Relaxed crystal structures

Ba3ScTe5 (P63/mcm), relaxed in r2SCAN+rVV10:
{"group": "P6_3/mcm", "cell": {"a": 10.137, "c": 6.921}, "sites": [["Ba", "6g", 0.388, 0, 0.25], ["Sc", "2b", 0, 0, 0], ["Te", "4d", "1/3", "2/3", 0], ["Te", "6g", 0.7636, 0, 0.25]]}

Ba3TiTe5 (Imm2), relaxed in r2SCAN+rVV10:
{"group": "Imm2", "cell": {"a": 13.603, "b": 17.514, "c": 10.12}, "sites": [["Ba", "2a", 0, 0, 0], ["Ba", "2b", 0, 0.5, 0.494], ["Ba", "4c", 0.247, 0, 0.7726], ["Ba", "4d", 0, 0.1993, 0.5703], ["Ba", "4d", 0, 0.3127, 0.0867], ["Ba", "8e", 0.2476, 0.308, 0.6928], ["Ti", "4c", 0.1105, 0, 0.3839], ["Ti", "4c", 0.3662, 0, 0.3869], ["Te", "2a", 0, 0, 0.6164], ["Te", "2b", 0, 0.5, 0.1189], ["Te", "4c", 0.2407, 0, 0.1546], ["Te", "4d", 0, 0.1166, 0.2683], ["Te", "4d", 0, 0.387, 0.7708], ["Te", "8e", 0.1128, 0.1687, 0.8855], ["Te", "8e", 0.1367, 0.3339, 0.3842], ["Te", "8e", 0.2438, 0.1144, 0.5007]]}

KBa2Ag3Te6 (Immm), relaxed in r2SCAN+rVV10:
{"group": "Immm", "cell": {"a": 4.56, "b": 13.719, "c": 23.47}, "sites": [["K", "4i", 0, 0, 0.1185], ["Ba", "8l", 0, 0.3273, 0.1167], ["Ag", "4j", 0.5, 0, 0.2512], ["Ag", "8l", 0, 0.1668, 0.2508], ["Te", "4i", 0, 0, 0.3288], ["Te", "8l", 0, 0.3351, 0.3244], ["Te", "4g", 0, 0.1591, 0], ["Te", "2d", 0.5, 0, 0.5], ["Te", "2b", 0, 0.5, 0.5], ["Te", "4h", 0, 0.1667, 0.5]]}

LiBaTe2 (P4/nmm), relaxed in r2SCAN+rVV10:
{"group": "P4/nmm", "origin": 2, "cell": {"a": 4.708, "c": 11.339}, "sites": [["Ba", "2c", 0.25, 0.25, 0.2251], ["Li", "2b", 0.75, 0.25, 0.5], ["Te", "2a", 0.75, 0.25, 0], ["Te", "2c", 0.25, 0.25, 0.6382]]}

KBa2Ag3Te6 (Pmmn), relaxed in r2SCAN+rVV10:
{"group": "Pmmn", "origin": 2, "cell": {"a": 4.563, "b": 13.701, "c": 11.76}, "sites": [["K", "2a", 0.25, 0.25, 0.2356], ["Ba", "4e", 0.25, 0.5793, 0.2347], ["Ag", "2b", 0.25, 0.75, 0.4996], ["Ag", "4e", 0.25, 0.082, 0.5004], ["Te", "2a", 0.25, 0.25, 0.6543], ["Te", "4e", 0.25, 0.5848, 0.6501], ["Te", "2b", 0.25, 0.75, 0.0022], ["Te", "4e", 0.25, 0.0868, -0.0013]]}

BaLaThTe3 (P3m1), relaxed in r2SCAN:
{"group": "P3m1", "cell": {"a": 4.645, "c": 11.516}, "sites": [["Ba", "1a", 0, 0, 0], ["Te", "1b", "1/3", "2/3", 0.1881], ["La", "1c", "2/3", "1/3", 0.3554], ["Te", "1a", 0, 0, 0.5067], ["Th", "1b", "1/3", "2/3", 0.653], ["Te", "1c", "2/3", "1/3", 0.8108]]}

KLiBa2Ag2Te6 (Pmmn), relaxed in r2SCAN+rVV10:
{"group": "Pmmn", "origin": 2, "cell": {"a": 4.55, "b": 13.704, "c": 11.797}, "sites": [["K", "2a", 0.25, 0.25, 0.2311], ["Ba", "4e", 0.25, 0.5806, 0.2357], ["Li", "2b", 0.25, 0.75, 0.5095], ["Ag", "4e", 0.25, 0.0759, 0.498], ["Te", "2a", 0.25, 0.25, 0.6391], ["Te", "4e", 0.25, 0.5865, 0.6513], ["Te", "2b", 0.25, 0.75, 0.0038], ["Te", "4e", 0.25, 0.0857, -0.002]]}

Ba2CuTe4 (P-4m2), relaxed in r2SCAN:
{"group": "P-4m2", "cell": {"a": 4.599, "c": 10.925}, "sites": [["Ba", "2g", 0, 0.5, 0.2643], ["Cu", "1d", 0, 0, 0.5], ["Te", "1a", 0, 0, 0], ["Te", "1b", 0.5, 0.5, 0], ["Te", "2g", 0, 0.5, 0.6232]]}

KLiBa2Ag2Po2Te4 (Pmmn), relaxed in r2SCAN+rVV10:
{"group": "Pmmn", "origin": 2, "cell": {"a": 4.603, "b": 14, "c": 11.751}, "sites": [["K", "2a", 0.25, 0.25, 0.2303], ["Ba", "4e", 0.25, 0.5846, 0.2437], ["Li", "2b", 0.25, 0.75, 0.5156], ["Ag", "4e", 0.25, 0.0749, 0.4959], ["Te", "2a", 0.25, 0.25, 0.632], ["Te", "4e", 0.25, 0.5843, 0.6518], ["Te", "2b", 0.25, 0.75, 0.011], ["Po", "4e", 0.25, 0.0812, -0.0015]]}

KLiBa2Ag2Po3Te3 (Pmmn), no spin, relaxed in r2SCAN+rVV10:
{"group": "Pmmn", "origin": 2, "cell": {"a": 4.669, "b": 14.013, "c": 11.688}, "sites": [["K", "2a", 0.25, 0.25, 0.2399], ["Ba", "4e", 0.25, 0.5812, 0.2438], ["Li", "2b", 0.25, 0.75, 0.5106], ["Ag", "4e", 0.25, 0.0771, 0.4974], ["Te", "2a", 0.25, 0.25, 0.6366], ["Te", "4e", 0.25, 0.5852, 0.6486], ["Po", "2b", 0.25, 0.75, 0.0041], ["Po", "4e", 0.25, 0.085, -0.0022]]}

KLi2Ba3Ag2Po2Te6 (Cmm2), relaxed in r2SCAN+rVV10:
{"group": "Cmm2", "cell": {"a": 9.31, "b": 9.271, "c": 11.633}, "sites": [["K", "2a", 0, 0, 0.236], ["Ba", "2b", 0, 0.5, 0.2341], ["Ba", "4c", 0.25, 0.25, 0.7623], ["Li", "4d", 0.244, 0, 0.4945], ["Ag", "4e", 0, 0.2462, 0.497], ["Te", "2a", 0, 0, 0.6471], ["Te", "2b", 0, 0.5, 0.6415], ["Te", "4c", 0.25, 0.25, 0.3574], ["Te", "4d", 0.2515, 0, -0.0044], ["Po", "4e", 0, 0.2481, -0.0033]]}

KLi2Ba3Cu2Po2Te6 (Cmm2), relaxed in r2SCAN:
{"group": "Cmm2", "cell": {"a": 9.23, "b": 9.305, "c": 11.498}, "sites": [["K", "2a", 0, 0, 0.245], ["Ba", "2b", 0, 0.5, 0.2436], ["Ba", "4c", 0.25, 0.25, 0.7604], ["Li", "4d", 0.244, 0, 0.5003], ["Cu", "4e", 0, 0.2454, 0.5013], ["Te", "2a", 0, 0, 0.6379], ["Te", "2b", 0, 0.5, 0.6316], ["Te", "4c", 0.25, 0.25, 0.3773], ["Te", "4d", 0.2516, 0, -0.0009], ["Po", "4e", 0, 0.2479, 0.0009]]}

NaLi2Ba3Ag2Po2Te6 (Cmm2), relaxed in r2SCAN+rVV10:
{"group": "Cmm2", "cell": {"a": 9.283, "b": 9.242, "c": 11.49}, "sites": [["Na", "2a", 0, 0, 0.238], ["Ba", "2b", 0, 0.5, 0.2467], ["Ba", "4c", 0.25, 0.25, 0.7733], ["Li", "4d", 0.242, 0, 0.5012], ["Ag", "4e", 0, 0.2442, 0.5036], ["Te", "2a", 0, 0, 0.6572], ["Te", "2b", 0, 0.5, 0.6499], ["Te", "4c", 0.25, 0.25, 0.3615], ["Te", "4d", 0.2511, 0, 0.0097], ["Po", "4e", 0, 0.2464, 0.0112]]}

K2Li2Ba4Ag4Po3Te9 (Pmm2), relaxed in r2SCAN+rVV10:
{"group": "Pmm2", "cell": {"a": 4.614, "b": 13.852, "c": 11.737}, "sites": [["K", "1a", 0, 0, 0.2355], ["K", "1d", 0.5, 0.5, 0.7641], ["Ba", "2g", 0, 0.3306, 0.2393], ["Ba", "2h", 0.5, 0.1691, 0.76], ["Li", "1b", 0, 0.5, 0.5097], ["Li", "1c", 0.5, 0, 0.4897], ["Ag", "2g", 0, 0.1736, 0.4974], ["Ag", "2h", 0.5, 0.3264, 0.502], ["Te", "1a", 0, 0, 0.6376], ["Te", "2g", 0, 0.3359, 0.6497], ["Te", "1d", 0.5, 0.5, 0.3616], ["Te", "2h", 0.5, 0.1641, 0.3497], ["Te", "1b", 0, 0.5, 0.0049], ["Te", "2g", 0, 0.1645, -0.0031], ["Po", "1c", 0.5, 0, -0.0033], ["Po", "2h", 0.5, 0.3358, 0.0013]]}

K2Li2Ba4Ag4Po3Te9 (Pmm2), relaxed in r2SCAN:
{"group": "Pmm2", "cell": {"a": 4.646, "b": 13.912, "c": 11.926}, "sites": [["K", "1a", 0, 0, 0.2355], ["K", "1d", 0.5, 0.5, 0.7641], ["Ba", "2g", 0, 0.3297, 0.238], ["Ba", "2h", 0.5, 0.1701, 0.7609], ["Li", "1b", 0, 0.5, 0.5085], ["Li", "1c", 0.5, 0, 0.4906], ["Ag", "2g", 0, 0.1729, 0.4975], ["Ag", "2h", 0.5, 0.3272, 0.5016], ["Te", "1a", 0, 0, 0.6374], ["Te", "2g", 0, 0.3355, 0.6473], ["Te", "1d", 0.5, 0.5, 0.3617], ["Te", "2h", 0.5, 0.1645, 0.3519], ["Te", "1b", 0, 0.5, 0.0057], ["Te", "2g", 0, 0.1614, -0.0046], ["Po", "1c", 0.5, 0, -0.0042], ["Po", "2h", 0.5, 0.3381, 0.0025]]}

K2Li2Ba4Ag4Po3Te9 (Pmm2), relaxed in PBEsol:
{"group": "Pmm2", "cell": {"a": 4.572, "b": 13.727, "c": 11.611}, "sites": [["K", "1a", 0, 0, 0.2355], ["K", "1d", 0.5, 0.5, 0.7634], ["Ba", "2g", 0, 0.3307, 0.2408], ["Ba", "2h", 0.5, 0.1691, 0.7581], ["Li", "1b", 0, 0.5, 0.5081], ["Li", "1c", 0.5, 0, 0.4908], ["Ag", "2g", 0, 0.1715, 0.4976], ["Ag", "2h", 0.5, 0.3285, 0.5013], ["Te", "1a", 0, 0, 0.6393], ["Te", "2g", 0, 0.335, 0.6487], ["Te", "1d", 0.5, 0.5, 0.3596], ["Te", "2h", 0.5, 0.1649, 0.3503], ["Te", "1b", 0, 0.5, 0.007], ["Te", "2g", 0, 0.1656, -0.0043], ["Po", "1c", 0.5, 0, -0.0055], ["Po", "2h", 0.5, 0.3348, 0.0019]]}

K2Li2Ba4Ag4Po3Te9 (P1), relaxed in r2SCAN+rVV10:
{"group": "P1", "cell": {"a": 4.602, "b": 14.038, "c": 11.653, "alpha": 90.16, "beta": 90.01, "gamma": 89.97}, "sites": [["K", "1a", 0, 0, 0.2355], ["K", "1a", 0.5009, 0.4993, 0.7502], ["Ba", "1a", 0.0166, 0.3283, 0.228], ["Ba", "1a", 0.0089, 0.6723, 0.2346], ["Ba", "1a", 0.5118, 0.174, 0.7575], ["Ba", "1a", 0.5136, 0.832, 0.7543], ["Li", "1a", 0.009, 0.5006, 0.5004], ["Li", "1a", 0.5089, 0.0024, 0.4864], ["Ag", "1a", 0.0107, 0.1735, 0.492], ["Ag", "1a", 0.0079, 0.8295, 0.4947], ["Ag", "1a", 0.5095, 0.328, 0.4926], ["Ag", "1a", 0.5091, 0.6724, 0.4946], ["Te", "1a", 0.01, 0.0025, 0.6346], ["Te", "1a", 0.0089, 0.3368, 0.6414], ["Te", "1a", 0.0091, 0.6655, 0.6428], ["Te", "1a", 0.51, 0.5005, 0.3524], ["Te", "1a", 0.5104, 0.1646, 0.3435], ["Te", "1a", 0.5073, 0.8369, 0.3464], ["Po", "1a", 0.9757, 0.5003, -0.007], ["Po", "1a", 0.4735, 0.0018, 0.9938], ["Te", "1a", 0.0181, 0.1576, 0.9921], ["Te", "1a", 0.027, 0.8423, 0.9912], ["Te", "1a", 0.5318, 0.3402, -0.005], ["Po", "1a", 0.5124, 0.6609, -0.006]]}

K2Li2Ba4Ag4Po3Te9 (Imm2), relaxed in r2SCAN+rVV10:
{"group": "Imm2", "cell": {"a": 14.052, "b": 23.201, "c": 4.613}, "sites": [["K", "4d", 0, 0.1214, 0], ["Ba", "8e", 0.332, 0.1185, 0.005], ["Li", "4d", 0, 0.2446, 0.5031], ["Ag", "8e", 0.174, 0.2488, 0.0036], ["Te", "4d", 0, 0.3189, 0.0028], ["Te", "8e", 0.3343, 0.3255, 0.004], ["Po", "2a", 0, 0, 0.4889], ["Po", "4c", 0.1625, 0, 0.0409], ["Te", "2b", 0, 0.5, 0.4158], ["Te", "4c", 0.3359, 0, 0.5088]]}
